Relaxed surfaces of Ta4GaSi (I422)

Miller indices refer to the conventional cell with roughly a = 6.2 Å, c = 5.1 Å. A slab's termination, or an adsorbate's site, needn't be the most stable one. Unless it was free, the lattice is the bulk crystal's, which may come from another functional.

A (510) slab (9 Ga, 9 Si and 36 Ta atoms), relaxed in r2SCAN:
54
Lattice="5.0835 0 0 -2.5418 15.8566 0 0 0 25.7825" pbc="T T F"
Ga 0.001 1.569 7.696
Si 2.448 1.525 7.937
Ta -1.231 15.043 7.851
Ta 1.204 13.065 8.202
Ta 3.848 5.496 8.486
Ga 2.529 10.802 8.73
Ta 1.258 3.672 8.787
Ta -1.223 8.446 8.954
Si 0.003 10.847 8.955
Ta 1.294 6.647 9.237
Ta 1.294 15.531 9.206
Ta -1.311 13.084 9.659
Ta 3.83 2.648 9.906
Ta 1.244 0.799 10.224
Ta 1.287 9.075 10.518
Si 0.006 4.843 10.678
Ga 2.555 4.824 10.693
Ta 1.272 12.258 10.908
Ta 3.82 7.05 11.132
Ta -1.287 10.417 11.288
Ga 0.007 14.667 11.484
Si 2.544 14.665 11.524
Ta 1.265 2.95 12.003
Ta 3.815 1.078 12.259
Ta 1.276 6.246 12.508
Ta 3.823 4.331 12.929
Ga 0.006 8.538 12.891
Si 2.541 8.538 12.891
Ta -1.26 12.745 12.854
Ta 1.276 10.83 13.274
Ta 1.273 0.142 13.524
Ta 1.265 14.126 13.779
Ga 0.007 2.41 14.299
Si 2.544 2.412 14.259
Ta 3.797 6.66 14.495
Ta -1.264 10.026 14.65
Ta 1.272 4.818 14.874
Si 0.006 12.233 15.104
Ga 2.555 12.252 15.089
Ta 1.287 8.002 15.265
Ta 3.786 0.421 15.559
Ta -1.253 14.428 15.877
Ta 3.772 3.992 16.123
Ta 1.294 10.43 16.545
Ta 1.294 1.545 16.576
Si 0.003 6.229 16.828
Ta -1.223 8.63 16.829
Ta 1.258 13.404 16.995
Ga 2.529 6.274 17.052
Ta -1.236 11.58 17.297
Ta 1.204 4.011 17.581
Si 2.448 15.551 17.845
Ta 3.853 2.033 17.932
Ga 0.001 15.507 18.087

A (201) slab (8 Ga, 8 Si and 32 Ta atoms), relaxed in r2SCAN:
48
Lattice="6.2195 0 0 0 11.9185 0 0 0 24.5578" pbc="T T F"
Ga 0.079 7.541 7.391
Si 3.109 1.65 7.548
Ta 5.301 11.762 7.748
Ta 4.048 5.808 7.753
Ta 5.059 3.222 7.954
Ta 4.266 9.12 7.986
Ga 2.926 11.336 8.679
Ta 2.219 3.776 8.824
Si 0.116 5.403 8.82
Ta 0.874 9.674 8.868
Ta 0.96 1.091 9.167
Ta 2.162 7.026 9.197
Ta 4.079 1.609 10.075
Ta 5.262 7.561 10.05
Ga 0.013 3.257 10.304
Si 3.099 9.211 10.309
Ta 5.123 10.805 10.421
Ta 4.156 4.827 10.475
Ta 2.149 11.434 11.349
Ta 0.968 5.469 11.392
Si 6.191 1.071 11.617
Ga 3.151 7.033 11.661
Ta 2.11 2.686 11.78
Ta 1.006 8.627 11.772
Ta 5.22 3.26 12.778
Ta 4.115 9.237 12.786
Si 3.082 4.875 12.94
Ga 0.041 10.832 12.897
Ta 4.078 0.476 13.165
Ta 5.259 6.43 13.209
Ta 1.047 1.118 14.083
Ta 2.013 7.059 14.136
Si 6.209 8.653 14.249
Ga 3.123 2.688 14.254
Ta 0.969 4.336 14.483
Ta 2.152 10.303 14.508
Ta 4.069 4.854 15.39
Ta 5.271 10.838 15.361
Si 3.225 0.543 15.738
Ta 5.329 2.17 15.733
Ta 3.984 8.19 15.69
Ga 6.036 6.528 15.879
Ta 1.95 2.724 16.604
Ta 1.156 8.744 16.572
Ta 0.938 0.138 16.805
Ta 2.191 6.102 16.81
Si 6.219 4.296 17.01
Ga 3.189 10.323 17.167

A (213) slab (8 Ga, 8 Si and 32 Ta atoms), relaxed in r2SCAN with the first 18 atoms held:
48
Lattice="5.0795 0 0 -1.2719 13.3757 0 0 0 26.4204" pbc="T T F"
Si 3.816 7.59 11.401
Ta 1.276 8.369 11.531
Ta 0.056 5.305 11.735
Ta 3.768 0.837 11.791
Ta 1.276 11.148 11.995
Ga 3.816 11.927 12.125
Si 0.008 2.89 12.848
Ta 2.548 3.669 12.978
Ta 1.328 0.605 13.182
Ta 3.768 9.512 13.238
Ta 2.548 6.448 13.442
Ga 0.008 7.228 13.572
Si 0.008 11.565 14.296
Ta 2.548 12.345 14.426
Ta 1.328 9.28 14.629
Ta -0.04 4.812 14.686
Ta 3.82 1.748 14.889
Ga 1.28 2.528 15.019
Ga 1.408 12.52 7.498
Ta 1.271 1.476 7.917
Ta 3.958 11.613 7.992
Si 2.631 3.665 8.328
Ta 3.809 1.303 8.838
Ta 0.144 4.31 8.766
Ga 2.665 7.968 8.927
Ta 1.23 10.262 9.063
Ta 0.168 7.071 9.334
Si 2.519 12.316 9.973
Ta 0.012 13.034 10.006
Ta 2.504 5.563 10.19
Ta 3.845 10.013 10.315
Ta 1.274 2.503 10.54
Ga 3.786 3.257 10.677
Si 1.346 6.857 15.772
Ta 3.853 7.581 15.948
Ta 1.213 0.106 16.154
Ta 2.596 4.528 16.247
Ta 3.777 10.445 16.367
Ga 1.275 11.2 16.421
Ta -0.103 2.864 17.199
Si 2.503 2.124 17.369
Ta 2.593 13.251 17.407
Ta -0.139 5.657 17.52
Ta 1.27 8.838 17.587
Ga 2.412 6.412 18.228
Ta 3.808 8.744 18.527
Ta -0.157 11.663 18.496
Si 2.43 10.975 18.805

A (310) slab (6 Ga, 6 Si and 24 Ta atoms), relaxed in r2SCAN:
36
Lattice="5.0835 0 0 -2.5418 9.8338 0 0 0 25.4405" pbc="T T F"
Ga 0.009 2.032 7.478
Ta -1.234 6.366 7.644
Si 2.449 2.026 7.683
Ta -1.248 9.384 7.776
Ta 1.254 4.343 8.2
Ta 1.292 7.539 8.287
Ta 3.825 0.342 9.204
Ta 3.828 3.538 9.375
Ga 2.556 5.837 9.891
Si 0.006 5.857 9.874
Ta 1.223 1.736 10.036
Ta -1.27 8.149 10.081
Ta 1.27 4.139 11.452
Ta 1.275 7.541 11.494
Ga 2.558 0.064 11.63
Si 5.07 0.046 11.658
Ta 3.807 2.382 11.991
Ta -1.254 5.579 12.182
Ta -1.254 8.189 13.259
Ta 1.265 1.551 13.45
Ga 0.016 3.87 13.811
Si 2.529 3.887 13.782
Ta 1.275 6.226 13.947
Ta 1.27 9.628 13.988
Ta 3.765 2.198 15.405
Ta -1.27 5.618 15.359
Si 0.006 7.911 15.567
Ga 2.556 7.931 15.55
Ta 1.286 0.396 16.066
Ta 1.283 3.592 16.236
Ta 1.292 6.228 17.154
Ta 1.254 9.424 17.241
Ta 3.835 4.383 17.664
Si -0.093 1.908 17.757
Ta -1.234 7.401 17.796
Ga 2.55 1.902 17.962

A (210) slab (8 Ga, 8 Si and 32 Ta atoms), relaxed in r2SCAN:
48
Lattice="5.0835 0 0 0 13.9071 0 0 0 25.526" pbc="T T F"
Ga 5.044 8.152 7.716
Ta 1.176 0.421 7.773
Si 2.474 8.194 7.951
Ta 1.245 10.43 8.142
Ta 1.32 5.802 8.224
Ta 1.317 2.973 8.485
Ta 3.837 4.234 8.891
Ga 2.648 12.481 8.934
Ta 3.798 1.012 9.133
Si 5.069 12.483 9.101
Ta 3.826 10.039 9.327
Ta 3.809 6.838 9.749
Ta 1.229 8.395 10.287
Ta 1.292 0.34 10.603
Ga 0.004 2.739 10.734
Si 2.561 2.766 10.736
Ta 1.269 5.083 10.755
Ta 1.299 11.109 10.982
Ta 3.809 12.565 11.453
Ta 3.803 9.258 11.986
Ta 3.817 4.565 12.223
Ga 2.546 6.93 12.161
Si 5.076 6.926 12.16
Ta 3.814 1.268 12.473
Ta 1.273 2.905 13.053
Ta 1.276 13.515 13.303
Ga 0.004 11.15 13.365
Si 2.534 11.154 13.366
Ta 1.262 8.821 13.54
Ta 1.268 5.515 14.073
Ta 3.841 6.97 14.544
Si 0.02 1.406 14.79
Ga 2.546 1.434 14.792
Ta 3.81 12.996 14.771
Ta 3.834 3.832 14.923
Ta 3.771 9.684 15.239
Ta 1.268 11.241 15.777
Ta 1.284 8.041 16.199
Ta 1.256 3.16 16.393
Si 2.528 5.596 16.424
Ga 0.106 5.598 16.592
Ta 1.295 13.845 16.635
Ta 3.858 1.2 17.041
Ta 3.862 12.277 17.302
Ta 3.787 7.649 17.384
Si 5.016 9.885 17.575
Ta 3.718 3.752 17.753
Ga 2.502 9.927 17.81

A (521) slab (10 Ga, 10 Si and 40 Ta atoms), relaxed in r2SCAN with the first 24 atoms held:
60
Lattice="8.8026 0 0 -2.1925 9.9175 0 0 0 25.5991" pbc="T T F"
Ga 4.408 6.829 10.829
Ta 6.608 5.341 10.974
Ta 8.101 2.395 11.088
Ta 5.11 2.484 11.132
Ta 4.411 9.456 11.247
Si 6.61 7.967 11.392
Ga 0.009 9.106 11.955
Ta 2.209 7.617 12.1
Ta 3.702 4.672 12.214
Ta 0.711 4.76 12.258
Ta 2.204 1.815 12.373
Si 4.404 0.326 12.518
Ga 6.605 1.464 13.081
Ta 6.612 9.893 13.226
Ta -0.697 6.948 13.341
Ta 5.114 7.037 13.385
Ta 6.608 4.091 13.499
Si 0.005 2.603 13.644
Ga 2.206 3.741 14.207
Ta 4.406 2.252 14.352
Ta 3.707 9.224 14.467
Ta 0.715 9.313 14.511
Ta 2.209 6.368 14.625
Si 4.408 4.879 14.77
Ga 6.528 9.83 7.234
Ta 1.379 5.667 7.84
Ta 0.061 8.301 7.805
Si 2.116 1.062 7.934
Ta 7.525 5.722 7.89
Ta -0.029 2.49 8.088
Ga 4.431 2.292 8.363
Ta 6.718 0.744 8.828
Ta 5.957 7.808 8.868
Si 6.545 3.444 8.977
Ta 2.798 7.799 8.961
Ta 4.417 4.968 9.05
Ta 2.265 2.997 9.77
Ga 0.031 4.492 9.76
Ta 3.688 0.137 9.858
Ta 0.664 0.193 9.987
Ta 0.036 7.113 10.189
Si 2.22 5.629 10.292
Ga 6.602 6.095 15.3
Ta -0.031 4.589 15.404
Ta 1.474 1.559 15.602
Ta 7.327 1.671 15.746
Si -0.005 7.212 15.84
Ta 6.571 8.724 15.828
Ta 4.388 6.714 16.544
Ta 6.007 3.927 16.646
Ta 2.913 3.88 16.744
Ga 2.271 8.264 16.67
Ta 4.327 1.074 16.792
Si 4.383 9.413 17.049
Ta 0.005 9.215 17.478
Ta 1.293 5.962 17.674
Ta 0.009 3.42 17.804
Ta -1.327 6.052 17.771
Ga -0.028 0.687 17.852
Si 2.244 1.842 18.165

A (431) slab (9 Ga, 9 Si and 36 Ta atoms), relaxed in r2SCAN with the first 22 atoms held:
54
Lattice="5.0795 0 0 -1.2558 16.0201 0 0 0 25.4814" pbc="T T F"
Si 3.816 8.763 10.626
Ta 2.548 11.096 10.782
Ta 3.812 4.314 11.075
Ga 2.544 6.647 11.23
Ta 2.6 14.277 11.339
Ta -0.04 12.921 11.726
Si 1.272 4.531 11.835
Ta 0.004 6.864 11.99
Ta 1.268 0.082 12.283
Ga 0 2.415 12.439
Ta 0.056 10.044 12.547
Ta 2.496 8.689 12.934
Si 3.808 0.298 13.043
Ta 2.54 2.631 13.198
Ta 2.548 11.869 13.491
Ga 1.28 14.202 13.647
Ta 2.592 5.812 13.755
Ta -0.048 4.456 14.142
Si 0.008 12.086 14.251
Ta 3.82 14.419 14.407
Ta 0.004 7.637 14.699
Ga 3.816 9.97 14.855
Ga 1.357 3.573 7.374
Ta 2.571 1.241 7.856
Ta 1.448 10.927 7.874
Si 0.042 1.3 8.102
Ta 3.74 9.585 8.229
Ta 3.822 3.646 8.491
Ga 2.59 15.008 8.551
Ta 3.759 12.575 8.749
Ta 3.905 6.662 9.03
Ta 1.279 5.352 9.32
Si 1.235 13.038 9.344
Ta 0.008 15.377 9.599
Ta 1.306 8.513 9.673
Ta 1.342 2.532 10.069
Ga 0.045 10.842 10.078
Ta 3.785 1.088 10.442
Ta -0.02 1.588 15.052
Ta 2.458 0.227 15.381
Si 2.503 7.869 15.393
Ta 1.265 10.233 15.789
Ta 2.55 3.338 15.854
Ta 1.253 13.382 16.167
Ga 1.328 5.686 16.254
Ta 3.732 12.069 16.437
Ta 3.866 6.122 16.657
Si -0.037 3.67 16.752
Ta 3.757 15.093 17.017
Ta 3.858 9.041 17.259
Ta 1.209 1.508 17.613
Ga 3.745 1.485 17.576
Ta 1.187 7.991 17.59
Si 1.136 15.239 17.888

A (530) slab (10 Ga, 10 Si and 40 Ta atoms), relaxed in r2SCAN:
60
Lattice="5.0835 0 0 -2.5418 18.1327 0 0 0 24.9661" pbc="T T F"
Ga 2.483 12.65 7.551
Ta 1.352 2.925 7.754
Si -0.08 12.696 7.752
Ta -1.306 14.955 7.791
Ta 3.815 4.469 8.131
Ta -1.226 10.264 8.157
Ga 0.022 17.18 8.335
Ta 3.853 7.376 8.56
Si 2.508 17.114 8.575
Ta 3.82 1.414 8.652
Ta 1.288 8.774 8.889
Ta 1.248 14.696 8.981
Ta 1.288 5.5 9.381
Ta 1.242 11.43 9.619
Ta 1.287 0.838 10.033
Ga 0.058 3.211 9.985
Si 2.549 3.214 9.974
Ta -1.33 13.057 10.074
Ta -1.253 15.824 10.54
Ta -1.279 9.801 10.727
Si 0.019 7.48 10.818
Ga 2.54 7.469 10.817
Ta 1.245 17.303 10.938
Ta 3.832 5.177 11.114
Ta 1.252 14.035 11.683
Ta 3.823 1.852 11.809
Ga -0.002 11.72 12.035
Si 2.518 11.714 12.03
Ta 1.264 9.354 12.22
Ta 1.291 3.435 12.26
Ta 1.264 0.245 12.746
Ta 1.291 6.164 12.706
Si -0.024 16.018 12.936
Ga 2.539 16.012 12.931
Ta 3.823 7.748 13.157
Ta -1.29 13.697 13.283
Ta 3.832 4.422 13.853
Ta -1.297 10.429 14.028
Si 0.019 2.12 14.148
Ga 2.54 2.13 14.149
Ta 1.263 17.931 14.239
Ta 1.289 11.908 14.426
Ta 1.287 8.761 14.933
Ta 1.211 14.675 14.892
Ga 0.058 6.389 14.982
Si 2.549 6.385 14.992
Ta -1.299 16.302 15.348
Ta 1.288 4.099 15.585
Ta -1.294 13.036 15.986
Ta 1.288 0.826 16.077
Ta 3.82 8.186 16.314
Ta 3.853 2.223 16.406
Si -0.033 10.619 16.391
Ga 2.564 10.552 16.631
Ta 3.815 5.131 16.835
Ta 1.316 17.468 16.809
Ta 1.352 6.675 17.212
Ta 1.236 12.778 17.175
Si 2.462 15.036 17.214
Ga -0.058 15.082 17.415

A (314) slab (10 Ga, 10 Si and 40 Ta atoms), relaxed in r2SCAN with the first 22 atoms held:
60
Lattice="5.0795 0 0 2.5357 18.1335 0 0 0 25.9578" pbc="T T F"
Ta 3.864 9.426 10.994
Ta 5.084 12.497 11.036
Ta 5.084 15.23 11.72
Ta 3.768 0.168 11.761
Si 3.816 6.93 11.911
Ga 2.544 15.997 11.911
Ta 5.136 4.626 12.062
Ta 1.276 7.697 12.103
Ta 6.355 10.43 12.787
Ta 2.496 13.501 12.829
Si 5.088 2.13 12.979
Ga 3.816 11.197 12.979
Ta 3.864 17.959 13.129
Ta 2.548 2.896 13.171
Ta 2.548 5.63 13.855
Ta 3.768 8.7 13.896
Ga 5.088 6.396 14.046
Si 3.816 15.463 14.046
Ta 5.136 13.159 14.196
Ta 6.355 16.229 14.238
Ta 3.82 0.829 14.922
Ta 5.039 3.9 14.964
Ga 5.229 16.932 7.355
Ta 2.706 16.03 7.77
Ta 1.279 1.095 7.951
Si 2.64 3.254 8.532
Ga 6.463 12.198 8.455
Ta 5.045 14.536 8.732
Ta 3.968 11.321 8.838
Ta 3.817 0.851 8.858
Ta 5.236 3.875 9.025
Ga 2.642 7.51 9.479
Ta 5.227 6.598 9.792
Ta 6.303 9.801 9.804
Si 6.328 16.536 9.796
Ta 2.584 14.2 9.927
Ta 3.824 17.262 9.891
Ta 2.499 5.015 10.531
Ta 1.274 1.93 10.632
Ga 3.784 2.671 10.836
Si 2.515 11.756 10.883
Ga 1.306 1.588 15.073
Si 5.146 10.654 15.154
Ta 1.326 8.294 15.437
Ta 2.574 11.364 15.39
Ta 2.499 14.196 16.021
Ga 5.078 14.96 16.141
Ta 3.738 17.273 16.075
Ta 2.627 3.541 16.22
Si 1.258 5.795 16.347
Ta 3.726 6.539 16.256
Ta 3.657 9.315 16.793
Ta 5.067 12.503 17.106
Ta 4.954 1.823 17.194
Ta 6.389 16.956 17.283
Si 2.482 1.123 17.403
Ga 6.21 10.028 17.556
Ta 2.524 12.335 18.04
Ta 3.634 15.221 18.242
Si 6.217 14.551 18.49

A (314) slab (10 Ga, 10 Si and 40 Ta atoms), relaxed in r2SCAN with the first 24 atoms held:
60
Lattice="5.0795 0 0 2.5357 18.1335 0 0 0 24.8904" pbc="T T F"
Ta 1.276 1.897 10.652
Ta 2.496 4.968 10.694
Ga 3.816 2.664 10.844
Si 2.544 11.731 10.844
Ta 3.864 9.426 10.994
Ta 5.084 12.497 11.036
Ta 5.084 15.23 11.72
Ta 3.768 0.168 11.761
Si 3.816 6.93 11.911
Ga 2.544 15.997 11.911
Ta 5.136 4.626 12.062
Ta 1.276 7.697 12.103
Ta 6.355 10.43 12.787
Ta 2.496 13.501 12.829
Si 5.088 2.13 12.979
Ga 3.816 11.197 12.979
Ta 3.864 17.959 13.129
Ta 2.548 2.896 13.171
Ta 2.548 5.63 13.855
Ta 3.768 8.7 13.896
Ga 5.088 6.396 14.046
Si 3.816 15.463 14.046
Ta 5.136 13.159 14.196
Ta 6.355 16.229 14.238
Ga 5.224 16.933 7.347
Si 1.39 8.02 7.6
Ta 2.695 16.012 7.769
Ta 1.216 1.068 7.91
Ta 2.474 5.642 8.045
Ta 3.934 8.853 8.114
Ga 6.422 12.328 8.35
Si 2.625 3.161 8.537
Ta 3.918 11.537 8.687
Ta 5.017 14.566 8.726
Ta 3.803 0.835 8.863
Ta 5.179 3.873 8.899
Ta 5.019 6.654 9.517
Ta 6.312 9.865 9.483
Ga 2.463 7.512 9.826
Si 6.321 16.538 9.804
Ta 2.566 14.223 9.94
Ta 3.819 17.276 9.89
Ta 3.774 0.859 14.943
Ta 5.022 3.898 14.982
Ga 1.274 1.614 15.066
Si 5.189 10.597 15.07
Ta 1.339 8.254 15.408
Ta 2.623 11.415 15.389
Ta 2.424 14.187 15.873
Ta 3.795 17.311 16.003
Ta 2.6 3.567 16.222
Ta 3.722 6.498 16.259
Si 1.24 5.796 16.368
Ga 4.965 14.968 16.479
Ta 3.74 9.215 16.715
Ta 5.129 12.411 16.802
Ta 6.389 17.142 17.001
Ta 4.919 1.88 17.177
Si 2.428 1.19 17.417
Ga 6.275 10.071 17.407
